Relaxed structures from a DFT study of these cases:
- MoO2Cl2 adsorbed on a full inhibitor layer of pivalic acid (bound by tBuCOOH + NH2* → C5H9O2* + NH3; 3.4 per nm²) on amorphous Si3N4 with 4.3 NH2 and 4.3 NH per nm²
- the reaction [C5H9O2]* + MoO2Cl2 → Cl* + [C5H9O2]MoO2Cl at a full inhibitor layer of pivalic acid (bound by tBuCOOH + NH2* → C5H9O2* + NH3; 3.4 per nm²) on amorphous Si3N4 with 4.3 NH2 and 4.3 NH per nm²
- the reaction N-H* + MoO2Cl2 → N-MoO2Cl* + HCl at a full inhibitor layer of pivalic acid (bound by tBuCOOH + NH2* → C5H9O2* + NH3; 3.4 per nm²) on amorphous Si3N4 with 4.3 NH2 and 4.3 NH per nm²
- MoO2Cl2 adsorbed on a full inhibitor layer of pivalic acid (bound by tBuCOOH + NH2* → C5H9O2* + NH3; 3.4 per nm²), less one molecule per cell, on amorphous Si3N4 with 4.3 NH2 and 4.3 NH per nm²
- the reaction N-H* + MoO2Cl2 → N-MoO2Cl* + HCl at a full inhibitor layer of pivalic acid (bound by tBuCOOH + NH2* → C5H9O2* + NH3; 3.4 per nm²), less one molecule per cell, on amorphous Si3N4 with 4.3 NH2 and 4.3 NH per nm²
- the reaction [C5H9O2]* + MoO2Cl2 → Cl* + [C5H9O2]MoO2Cl at a full inhibitor layer of pivalic acid (bound by tBuCOOH + NH2* → C5H9O2* + NH3; 3.4 per nm²), less one molecule per cell, on amorphous Si3N4 with 4.3 NH2 and 4.3 NH per nm²

They can include metastable forms and reference structures, such as a clean host or a free molecule. Learned potentials proposed many of the starting structures, and made any amorphous part.

A slab (C20Cl2H56MoN42O10Si31), relaxed in r2SCAN+rVV10 with the first 39 atoms held:
162
Lattice="10.7284 0 0 0.5929 10.8538 0 0 0 30" pbc="T T F"
H 2.188 4.547 6
H 5.754 2.33 6.18
H 10.494 4.261 6.169
H 3.997 7.335 6.398
H 6.981 8.052 6.418
H 3.483 2.948 6.589
H 6.258 10.457 6.727
H 5.228 4.859 6.786
Si 1.007 4.577 6.898
H 1.956 8.568 7.009
H 10.335 1.802 7.178
N 3.734 6.919 7.282
Si 5.192 1.868 7.478
N 3.711 2.662 7.536
N 8.811 6.255 7.483
H 2.967 10.382 7.474
N 5.474 0.144 7.553
H 8.732 0.884 7.606
H 11.187 8.916 7.608
N 0.959 6.191 7.706
Si 7.428 7.49 7.714
N 8.138 0.096 7.828
Si 4.791 5.75 7.882
Si 2.231 7.385 7.867
N 10.335 8.554 8.019
N 1.193 3.546 8.275
Si 10.277 6.88 8.401
N 3.258 10.443 8.433
Si 10.619 2.415 8.501
N 6.178 6.616 8.522
Si 6.697 0.455 8.707
N 6.376 2.136 8.839
Si 2.889 3.427 8.774
Si 9.291 9.658 8.783
Si 8.696 4.95 8.914
N 7.897 8.588 8.904
N 9.094 3.269 8.985
N 3.942 4.813 9.137
N 2.371 7.853 9.543
N 0.559 1.149 9.548
Si 2.277 0.804 9.611
Si 3.484 9.261 9.636
Si 7.489 3.032 9.838
N 9.785 5.975 9.789
N 7.274 4.743 9.893
N 3.083 2.281 10.014
N 4.986 8.642 10.011
Si 6.642 8.922 10.04
Si 6.419 6.2 10.217
N 7.114 10.534 10.337
N 9.66 10.558 10.28
Si 3.93 5.08 10.834
N 3.437 10.571 10.799
Si 10.54 0.276 10.874
Si 1.98 7.062 11.107
N 7.007 7.593 11.117
N 5.004 6.281 11.231
N 2.309 5.329 11.314
N 7.753 2.468 11.468
Si 10.024 5.758 11.452
Si 8.457 10.328 11.475
Si 3.661 2.455 11.643
Si 4.725 7.941 11.621
N 0.978 9.686 11.569
N 4.654 3.798 11.666
N 0.398 7.042 11.747
N 10.506 4.104 11.761
N 3.053 8.008 12.112
N 4.754 1.261 12.196
N 10.495 1.368 12.243
N 8.992 8.839 12.247
Si 9.42 2.77 12.271
Si 1.41 4.228 12.333
Si 4.387 10.706 12.25
Si 10.66 8.574 12.389
Si 6.464 1.684 12.51
N 8.731 6.046 12.545
Si 7.945 7.533 12.525
N 2.213 2.708 12.606
H 4.958 4.107 12.585
N 5.287 9.284 12.593
Si 2.155 9.364 12.8
N 7.439 0.349 12.867
Si 1.272 1.367 13.201
H 8.543 5.301 13.215
N 2.944 10.83 13.29
H 5.484 9.149 13.574
H 7.986 10.673 13.727
N 0.884 8.806 13.828
O 6.289 2.624 13.91
N 9.037 3.282 13.864
O 1.113 4.812 13.9
O 7.091 7.656 13.982
H 8.436 2.698 14.424
H 9.868 3.507 14.4
O 2.946 5.99 14.429
H 1.018 8.09 14.524
C 1.854 5.566 14.723
O 0.671 1.557 14.755
H 5.086 4.617 14.983
O 5.743 0.798 15.104
C 5.907 1.996 15.055
C 7.498 8.37 15.072
O 8.548 8.963 15.101
H 4.695 7.913 15.151
H 9.863 5.55 15.332
H 3.789 3.529 15.488
H 10.339 7.242 15.486
H 4.988 9.644 15.541
H 7.459 4.205 15.716
C 4.717 4.003 15.805
C 1.427 1.382 15.863
O 2.617 1.573 15.865
C 10.446 6.252 15.93
C 5.098 8.613 15.887
H 6.277 6.157 15.998
H 0.813 9.845 16.008
H 9.41 0.963 16.148
C 1.175 5.795 16.075
C 5.74 2.945 16.224
H 0.587 3.719 16.287
H 2.102 7.749 16.317
C 6.548 8.29 16.26
C 7.091 3.595 16.54
H 4.506 4.662 16.649
H 7.833 2.831 16.775
C 1.174 4.46 16.829
C 6.625 6.846 16.761
H 4.489 8.512 16.789
H 10.002 6.301 16.928
C 1.983 6.816 16.865
H 2.355 9.849 16.896
C 1.313 10.176 16.92
H 2.181 4.068 16.97
H 7.646 6.577 17.039
H 7.018 10.274 16.983
C 0.65 0.85 17.061
C 9.916 1.286 17.058
H 2.986 6.436 17.074
H 4.368 1.609 17.244
H 9.829 2.37 17.15
C 7.038 9.247 17.343
H 6.978 4.229 17.421
C 5.271 2.175 17.456
H 5.988 6.731 17.642
H 8.058 9.005 17.648
H 6.047 1.488 17.799
H 0.72 4.61 17.812
H 1.472 7.033 17.805
H 0.821 9.713 17.779
H 9.402 0.836 17.911
H 6.382 9.167 18.213
H 5.067 2.887 18.259
H 2.388 0.942 18.358
C 1.347 1.266 18.356
H 1.329 2.347 18.498
H 0.835 0.803 19.203
O 4.427 5.404 19.239
Cl 3.562 8.484 19.703
O 1.916 5.735 20.171
Mo 3.484 6.314 20.288
Cl 4.222 6.027 22.392

A slab (C20Cl2H56MoN42O10Si31), relaxed in r2SCAN+rVV10 with the first 39 atoms held:
162
Lattice="10.7284 0 0 0.5929 10.8538 0 0 0 30" pbc="T T F"
H 2.188 4.547 6
H 5.754 2.33 6.18
H 10.494 4.261 6.169
H 3.997 7.335 6.398
H 6.981 8.052 6.418
H 3.483 2.948 6.589
H 6.258 10.457 6.727
H 5.228 4.859 6.786
Si 1.007 4.577 6.898
H 1.956 8.568 7.009
H 10.335 1.802 7.178
N 3.734 6.919 7.282
Si 5.192 1.868 7.478
N 3.711 2.662 7.536
N 8.811 6.255 7.483
H 2.967 10.382 7.474
N 5.474 0.144 7.553
H 8.732 0.884 7.606
H 11.187 8.916 7.608
N 0.959 6.191 7.706
Si 7.428 7.49 7.714
N 8.138 0.096 7.828
Si 4.791 5.75 7.882
Si 2.231 7.385 7.867
N 10.335 8.554 8.019
N 1.193 3.546 8.275
Si 10.277 6.88 8.401
N 3.258 10.443 8.433
Si 10.619 2.415 8.501
N 6.178 6.616 8.522
Si 6.697 0.455 8.707
N 6.376 2.136 8.839
Si 2.889 3.427 8.774
Si 9.291 9.658 8.783
Si 8.696 4.95 8.914
N 7.897 8.588 8.904
N 9.094 3.269 8.985
N 3.942 4.813 9.137
N 2.371 7.853 9.543
N 0.556 1.146 9.548
Si 2.274 0.804 9.611
Si 3.483 9.261 9.635
Si 7.488 3.033 9.838
N 9.788 5.974 9.789
N 7.273 4.742 9.892
N 3.08 2.281 10.015
N 4.984 8.642 10.01
Si 6.64 8.921 10.037
Si 6.419 6.2 10.215
N 7.115 10.532 10.337
N 9.662 10.545 10.285
Si 3.93 5.084 10.834
N 3.431 10.57 10.799
Si 10.539 0.276 10.878
Si 1.979 7.067 11.111
N 7.013 7.592 11.108
N 5.005 6.285 11.23
N 2.312 5.336 11.32
N 7.752 2.468 11.468
Si 10.029 5.76 11.451
Si 8.457 10.315 11.475
Si 3.663 2.459 11.641
Si 4.724 7.943 11.622
N 0.972 9.691 11.589
N 4.657 3.802 11.665
N 10.516 4.108 11.765
N 0.396 7.049 11.751
N 3.053 8.011 12.118
N 4.755 1.262 12.19
N 10.497 1.377 12.24
Si 4.386 10.708 12.247
Si 9.424 2.778 12.27
Si 1.416 4.237 12.346
N 8.983 8.834 12.274
Si 10.656 8.573 12.409
Si 6.469 1.676 12.503
N 8.733 6.038 12.54
Si 7.937 7.518 12.523
N 2.221 2.715 12.614
H 4.952 4.113 12.585
N 5.291 9.29 12.586
Si 2.155 9.367 12.812
N 7.448 0.346 12.862
Si 1.276 1.375 13.202
H 8.539 5.285 13.2
N 2.947 10.837 13.294
H 5.501 9.158 13.565
H 7.954 10.663 13.713
N 9.02 3.311 13.85
N 0.888 8.805 13.847
O 6.293 2.569 13.938
O 1.118 4.824 13.91
O 7.022 7.605 13.945
H 8.399 2.745 14.405
H 9.835 3.561 14.398
O 2.993 5.916 14.473
H 1.016 8.073 14.528
O 0.668 1.578 14.738
C 1.891 5.513 14.765
O 5.747 0.693 15.056
C 5.916 1.891 15.053
H 4.955 4.45 15.065
H 4.644 7.896 15.109
C 7.476 8.196 15.084
O 8.597 8.636 15.168
H 9.956 5.808 15.267
H 5.014 9.611 15.504
H 10.127 10.695 15.454
H 3.731 3.269 15.552
H 7.387 4.122 15.747
H 10.57 7.375 15.796
C 1.235 1.2 15.906
C 4.634 3.792 15.871
C 5.067 8.577 15.851
H 6.104 6.063 15.995
C 10.56 6.311 16.025
O 2.41 1.337 16.129
H 9.192 1.461 16.076
C 1.232 5.694 16.136
H 0.361 3.703 16.225
C 6.492 8.182 16.247
H 1.457 9.464 16.219
C 9.571 0.474 16.341
C 5.723 2.789 16.256
H 2.322 7.526 16.545
C 7.03 3.517 16.581
H 4.391 4.412 16.736
H 4.438 8.51 16.741
H 2.021 3.767 16.829
C 1.079 4.311 16.777
C 6.484 6.738 16.758
C 0.259 0.57 16.897
H 7.81 2.813 16.875
H 10.057 6.2 16.99
H 7.487 6.417 17.05
C 2.127 6.563 17.012
H 7.075 10.133 16.969
H 8.91 0.04 17.094
H 4.406 1.374 17.249
H 3.091 6.085 17.189
C 1.399 10.014 17.157
C 7.014 9.112 17.339
H 6.847 4.188 17.421
C 5.297 1.959 17.464
H 5.831 6.67 17.632
H 2.393 10.057 17.605
H 8.005 8.803 17.675
H 6.098 1.287 17.775
H 0.697 4.443 17.79
H 0.722 9.479 17.829
H 1.639 6.736 17.973
H 10.506 2.327 18.098
C 0.279 1.365 18.208
H 6.328 9.088 18.189
H 5.081 2.633 18.296
H 1.304 1.537 18.541
H 10.479 0.796 18.976
O 9.137 4.603 19.016
O 7.982 2.257 19.666
Mo 8.181 3.842 20.166
Cl 6.182 4.867 20.309
Cl 9.245 3.866 22.147

A slab (C20Cl2H56MoN42O10Si31), relaxed in r2SCAN+rVV10 with the first 39 atoms held:
162
Lattice="10.7284 0 0 0.5929 10.8538 0 0 0 30" pbc="T T F"
H 2.188 4.547 6
H 5.754 2.33 6.18
H 10.494 4.261 6.169
H 3.997 7.335 6.398
H 6.981 8.052 6.417
H 3.483 2.948 6.589
H 6.258 10.457 6.727
H 5.228 4.859 6.786
Si 1.007 4.577 6.898
H 1.956 8.568 7.009
H 10.335 1.802 7.178
N 3.734 6.919 7.282
Si 5.192 1.868 7.478
N 3.711 2.662 7.536
N 8.811 6.255 7.483
H 2.967 10.382 7.474
N 5.474 0.144 7.553
H 8.732 0.884 7.606
H 11.187 8.916 7.608
N 0.959 6.191 7.706
Si 7.428 7.49 7.714
N 8.138 0.096 7.828
Si 4.791 5.75 7.882
Si 2.231 7.385 7.867
N 10.335 8.554 8.019
N 1.193 3.546 8.275
Si 10.277 6.88 8.401
N 3.258 10.443 8.433
Si 10.619 2.415 8.501
N 6.178 6.616 8.522
Si 6.697 0.455 8.707
N 6.376 2.136 8.839
Si 2.889 3.427 8.774
Si 9.291 9.658 8.783
Si 8.696 4.95 8.914
N 7.897 8.588 8.904
N 9.094 3.269 8.985
N 3.942 4.813 9.137
N 2.371 7.853 9.543
N 0.559 1.149 9.549
Si 2.277 0.804 9.611
Si 3.484 9.261 9.635
Si 7.489 3.032 9.838
N 9.786 5.975 9.789
N 7.274 4.742 9.893
N 3.083 2.281 10.015
N 4.986 8.641 10.01
Si 6.642 8.921 10.04
Si 6.419 6.199 10.216
N 7.114 10.534 10.337
N 9.659 10.557 10.281
Si 3.93 5.081 10.834
N 3.438 10.571 10.798
Si 10.54 0.276 10.874
Si 1.979 7.063 11.107
N 7.009 7.593 11.115
N 5.004 6.282 11.23
N 2.309 5.33 11.314
N 7.754 2.468 11.468
Si 10.025 5.759 11.452
Si 8.457 10.328 11.475
Si 3.661 2.455 11.644
Si 4.724 7.941 11.62
N 0.977 9.686 11.571
N 4.653 3.799 11.667
N 0.396 7.044 11.747
N 10.507 4.104 11.763
N 3.053 8.008 12.112
N 4.754 1.261 12.197
N 10.496 1.368 12.244
Si 4.387 10.706 12.249
Si 9.421 2.77 12.272
Si 1.411 4.229 12.334
N 8.989 8.84 12.251
Si 10.658 8.575 12.392
Si 6.465 1.687 12.51
N 8.731 6.045 12.545
Si 7.944 7.532 12.525
N 2.213 2.708 12.607
H 4.955 4.108 12.586
N 5.289 9.285 12.59
Si 2.155 9.364 12.801
N 7.44 0.352 12.868
Si 1.273 1.367 13.202
H 8.541 5.3 13.214
N 2.945 10.83 13.29
H 5.489 9.149 13.571
H 7.973 10.675 13.725
N 0.884 8.807 13.83
O 6.288 2.627 13.91
N 9.037 3.283 13.865
O 1.118 4.817 13.9
O 7.081 7.653 13.977
H 8.436 2.7 14.425
H 9.866 3.511 14.401
O 2.957 5.986 14.426
H 1.015 8.092 14.528
C 1.866 5.563 14.724
O 0.672 1.551 14.758
H 5.093 4.621 14.997
O 5.761 0.798 15.104
C 5.916 1.997 15.056
C 7.516 8.334 15.077
O 8.598 8.868 15.116
H 4.706 7.927 15.154
H 9.884 5.578 15.33
H 3.798 3.523 15.487
H 10.374 7.26 15.539
H 5.02 9.659 15.527
H 7.464 4.208 15.721
C 4.723 4 15.813
C 1.429 1.369 15.864
O 2.619 1.558 15.864
C 5.115 8.63 15.883
H 6.259 6.158 16.032
C 10.472 6.255 15.951
H 0.788 9.838 16.009
C 1.196 5.781 16.083
H 9.41 0.971 16.158
C 5.748 2.943 16.228
H 0.592 3.707 16.261
H 2.142 7.724 16.344
C 6.561 8.292 16.262
C 7.099 3.594 16.544
H 4.505 4.65 16.662
H 7.843 2.83 16.773
C 1.185 4.435 16.815
C 6.615 6.855 16.786
H 4.504 8.547 16.785
H 10.026 6.277 16.949
C 2.02 6.784 16.881
H 2.342 9.828 16.875
C 1.303 10.162 16.915
H 2.188 4.032 16.951
H 7.071 10.277 16.956
C 0.653 0.836 17.063
C 9.922 1.284 17.069
H 3.02 6.396 17.08
H 7.632 6.575 17.07
H 4.371 1.612 17.247
H 9.843 2.368 17.168
C 7.067 9.256 17.332
H 6.986 4.223 17.428
C 5.28 2.169 17.458
H 8.08 8.996 17.645
H 5.975 6.762 17.667
H 6.051 1.472 17.792
H 0.727 4.571 17.798
H 1.512 7 17.825
H 0.821 9.699 17.78
H 9.407 0.832 17.92
H 6.407 9.205 18.201
H 5.088 2.877 18.267
H 2.395 0.899 18.356
C 1.359 1.241 18.356
H 1.361 2.323 18.497
H 0.842 0.787 19.205
O 4.341 5.41 19.222
Cl 3.634 8.539 19.642
Mo 3.524 6.394 20.31
Cl 1.41 5.67 20.584
O 4.327 6.25 21.772

A slab (C20H56N42O8Si31), relaxed in r2SCAN+rVV10 with the first 39 atoms held:
157
Lattice="10.7284 0 0 0.5929 10.8538 0 0 0 27.5" pbc="T T F"
H 2.188 4.547 6
H 5.754 2.33 6.18
H 10.494 4.261 6.169
H 3.997 7.335 6.398
H 6.981 8.052 6.417
H 3.483 2.948 6.589
H 6.258 10.457 6.727
H 5.228 4.859 6.786
Si 1.007 4.577 6.898
H 1.956 8.568 7.009
H 10.335 1.802 7.178
N 3.734 6.919 7.282
Si 5.192 1.868 7.478
N 3.711 2.662 7.536
N 8.811 6.255 7.483
H 2.967 10.382 7.474
N 5.474 0.144 7.553
H 8.732 0.884 7.605
H 11.187 8.916 7.608
N 0.959 6.191 7.706
Si 7.428 7.49 7.714
N 8.138 0.096 7.828
Si 4.791 5.75 7.882
Si 2.231 7.385 7.867
N 10.335 8.554 8.019
N 1.193 3.546 8.275
Si 10.277 6.88 8.401
N 3.258 10.443 8.433
Si 10.619 2.415 8.501
N 6.178 6.616 8.522
Si 6.697 0.455 8.707
N 6.376 2.136 8.839
Si 2.889 3.427 8.774
Si 9.291 9.658 8.783
Si 8.696 4.95 8.914
N 7.897 8.588 8.904
N 9.094 3.269 8.985
N 3.942 4.813 9.137
N 2.371 7.853 9.543
N 0.559 1.149 9.548
Si 2.277 0.805 9.61
Si 3.484 9.261 9.637
Si 7.489 3.033 9.839
N 9.785 5.975 9.789
N 7.274 4.743 9.894
N 3.081 2.282 10.017
N 4.987 8.643 10.011
Si 6.642 8.923 10.04
Si 6.419 6.2 10.217
N 7.115 10.535 10.337
N 9.661 10.556 10.281
Si 3.93 5.08 10.835
N 3.436 10.572 10.799
Si 10.54 0.277 10.874
Si 1.983 7.061 11.108
N 7.003 7.596 11.12
N 5.004 6.281 11.229
N 2.311 5.329 11.317
N 7.752 2.468 11.468
Si 10.026 5.759 11.451
Si 8.459 10.328 11.475
Si 3.661 2.456 11.645
Si 4.73 7.941 11.621
N 0.979 9.688 11.571
N 4.655 3.798 11.666
N 0.399 7.043 11.745
N 10.509 4.105 11.763
N 3.057 8.009 12.111
N 4.755 1.261 12.195
N 10.496 1.37 12.242
N 8.993 8.838 12.249
Si 9.421 2.772 12.272
Si 1.411 4.231 12.34
Si 4.388 10.706 12.25
Si 10.662 8.574 12.39
Si 6.466 1.683 12.509
N 8.732 6.046 12.543
Si 7.945 7.533 12.528
N 2.215 2.71 12.613
H 4.957 4.107 12.585
N 5.288 9.285 12.596
Si 2.157 9.364 12.8
N 7.442 0.35 12.868
Si 1.274 1.367 13.203
H 8.546 5.301 13.214
N 2.945 10.831 13.291
H 5.47 9.148 13.58
H 7.986 10.671 13.726
N 0.889 8.8 13.829
O 6.287 2.619 13.913
N 9.032 3.29 13.861
O 1.11 4.818 13.906
O 7.087 7.647 13.984
H 8.413 2.72 14.416
H 9.858 3.511 14.405
O 2.951 5.981 14.437
H 1.033 8.075 14.512
C 1.858 5.56 14.735
O 0.665 1.552 14.754
H 5.057 4.602 15.007
O 5.735 0.785 15.093
C 5.901 1.983 15.052
C 7.497 8.356 15.076
O 8.551 8.944 15.104
H 4.686 7.931 15.163
H 9.867 5.607 15.356
H 3.773 3.49 15.494
H 10.393 7.282 15.528
H 5.008 9.66 15.546
H 7.429 4.207 15.713
C 4.695 3.972 15.819
C 1.4 1.356 15.872
O 2.591 1.539 15.896
C 5.101 8.629 15.895
H 6.229 6.156 16.01
C 10.473 6.284 15.959
H 0.788 9.817 15.986
H 9.375 0.934 16.099
C 1.188 5.78 16.095
C 5.732 2.924 16.227
H 0.525 3.721 16.263
C 6.548 8.283 16.266
H 2.146 7.707 16.382
C 7.078 3.585 16.536
H 4.472 4.619 16.67
H 7.83 2.827 16.755
C 1.141 4.43 16.817
C 6.601 6.84 16.768
H 4.492 8.54 16.799
H 2.132 3.996 16.946
C 2.029 6.759 16.904
H 2.302 9.817 16.919
C 1.262 10.147 16.911
C 9.866 1.259 17.018
H 10.034 6.337 16.959
H 7.619 6.549 17.034
H 7.06 10.258 16.982
C 0.598 0.82 17.051
H 9.783 2.343 17.103
H 3.029 6.36 17.08
H 4.37 1.577 17.249
C 7.055 9.233 17.348
H 6.97 4.21 17.424
C 5.276 2.14 17.455
H 5.973 6.742 17.658
H 8.068 8.97 17.655
H 6.055 1.448 17.782
H 0.693 4.574 17.803
H 0.743 9.685 17.755
H 9.334 0.815 17.863
H 1.551 6.953 17.867
H 6.396 9.173 18.217
H 5.082 2.841 18.271
H 2.307 0.916 18.385
C 1.266 1.235 18.362
H 1.237 2.316 18.505
H 0.74 0.767 19.196

A slab (C20H56N42O8Si31), relaxed in r2SCAN+rVV10 with the first 39 atoms held:
157
Lattice="10.7284 0 0 0.5929 10.8538 0 0 0 27.5" pbc="T T F"
H 2.188 4.547 6
H 5.754 2.33 6.18
H 10.494 4.261 6.169
H 3.997 7.335 6.398
H 6.981 8.052 6.417
H 3.483 2.948 6.589
H 6.258 10.457 6.727
H 5.228 4.859 6.786
Si 1.007 4.577 6.898
H 1.956 8.568 7.009
H 10.335 1.802 7.178
N 3.734 6.919 7.282
Si 5.192 1.868 7.478
N 3.711 2.662 7.536
N 8.811 6.255 7.483
H 2.967 10.382 7.474
N 5.474 0.144 7.553
H 8.732 0.884 7.605
H 11.187 8.916 7.608
N 0.959 6.191 7.706
Si 7.428 7.49 7.714
N 8.138 0.096 7.828
Si 4.791 5.75 7.882
Si 2.231 7.385 7.867
N 10.335 8.554 8.019
N 1.193 3.546 8.275
Si 10.277 6.88 8.401
N 3.258 10.443 8.433
Si 10.619 2.415 8.501
N 6.178 6.616 8.522
Si 6.697 0.455 8.707
N 6.376 2.136 8.839
Si 2.889 3.427 8.774
Si 9.291 9.658 8.783
Si 8.696 4.95 8.914
N 7.897 8.588 8.904
N 9.094 3.269 8.985
N 3.942 4.813 9.137
N 2.371 7.853 9.543
Si 2.276 0.803 9.61
N 0.555 1.153 9.557
Si 3.481 9.259 9.635
Si 7.492 3.033 9.843
N 9.78 5.982 9.791
N 7.275 4.746 9.895
N 3.086 2.279 10.011
N 4.978 8.621 9.97
Si 6.62 8.93 10.016
Si 6.411 6.201 10.219
N 7.102 10.536 10.332
N 9.653 10.559 10.28
Si 3.929 5.076 10.834
N 3.434 10.571 10.795
Si 10.537 0.27 10.877
Si 1.994 7.07 11.107
N 6.954 7.629 11.15
N 5.003 6.274 11.228
N 2.308 5.332 11.3
N 7.759 2.474 11.477
Si 10.03 5.765 11.451
Si 8.444 10.301 11.461
Si 3.65 2.456 11.645
Si 4.765 7.943 11.62
N 0.983 9.676 11.554
N 4.648 3.796 11.678
N 10.507 4.115 11.769
N 0.41 7.04 11.754
N 3.074 8.024 12.101
N 4.746 1.265 12.212
N 9.006 8.825 12.225
N 10.474 1.355 12.259
Si 9.432 2.781 12.28
Si 1.417 4.238 12.332
Si 4.364 10.712 12.256
Si 10.67 8.572 12.388
Si 6.457 1.687 12.501
N 8.716 6.039 12.529
Si 7.952 7.533 12.528
N 2.197 2.708 12.59
H 4.9 4.116 12.61
N 5.224 9.291 12.619
N 7.284 0.242 12.844
Si 2.158 9.367 12.8
H 6.108 9.436 13.076
Si 1.263 1.374 13.21
H 8.534 5.316 13.222
N 2.927 10.842 13.283
H 7.689 0.09 13.76
N 0.877 8.839 13.822
O 6.297 2.593 13.913
N 9.1 3.253 13.902
O 1.157 4.84 13.897
O 7.091 7.74 13.966
H 9.928 3.671 14.315
O 3.145 5.787 14.311
H 8.794 2.518 14.528
H 0.938 8.219 14.612
C 2.034 5.492 14.682
O 0.721 1.576 14.784
H 5.487 4.768 14.954
C 7.684 8.296 15.065
O 8.878 8.465 15.108
H 4.928 9.025 15.068
C 6.622 2.23 15.163
H 4.224 3.58 15.307
H 5.935 10.462 15.334
O 7.32 1.265 15.411
H 10.51 7.002 15.409
O 2.746 1.633 15.749
C 5.077 4.116 15.725
H 10.12 5.32 15.706
C 1.561 1.428 15.84
C 5.582 9.528 15.779
H 5.57 6.817 15.946
H 7.776 4.553 16.04
H 0.707 10.014 16.042
C 1.487 5.774 16.08
C 10.734 6.154 16.05
H 2.381 7.762 16.11
C 6.742 8.626 16.215
C 6.115 3.147 16.256
H 9.559 1.28 16.439
H 0.994 3.705 16.456
H 4.721 4.752 16.538
C 2.334 6.866 16.727
C 6.164 7.301 16.72
H 2.333 9.812 16.729
H 4.997 9.792 16.665
C 7.342 3.897 16.798
H 2.641 4.118 16.942
C 1.616 4.482 16.895
H 3.358 6.525 16.873
C 1.346 10.249 16.894
H 4.672 1.709 17.022
H 6.957 6.623 17.037
H 7.983 10.242 16.969
C 0.874 0.913 17.098
H 8.103 3.192 17.133
H 10.41 6.415 17.061
C 10.203 1.496 17.29
C 7.554 9.303 17.319
C 5.533 2.275 17.376
H 10.232 2.576 17.45
H 5.519 7.5 17.581
H 7.033 4.502 17.652
H 1.911 7.136 17.697
H 8.367 8.659 17.659
H 6.287 1.585 17.759
H 0.914 9.801 17.792
H 1.26 4.67 17.912
H 2.741 0.74 18.193
H 9.746 1.043 18.175
H 5.205 2.923 18.193
H 6.895 9.512 18.166
C 1.757 1.195 18.312
H 1.899 2.266 18.465
H 1.286 0.779 19.205
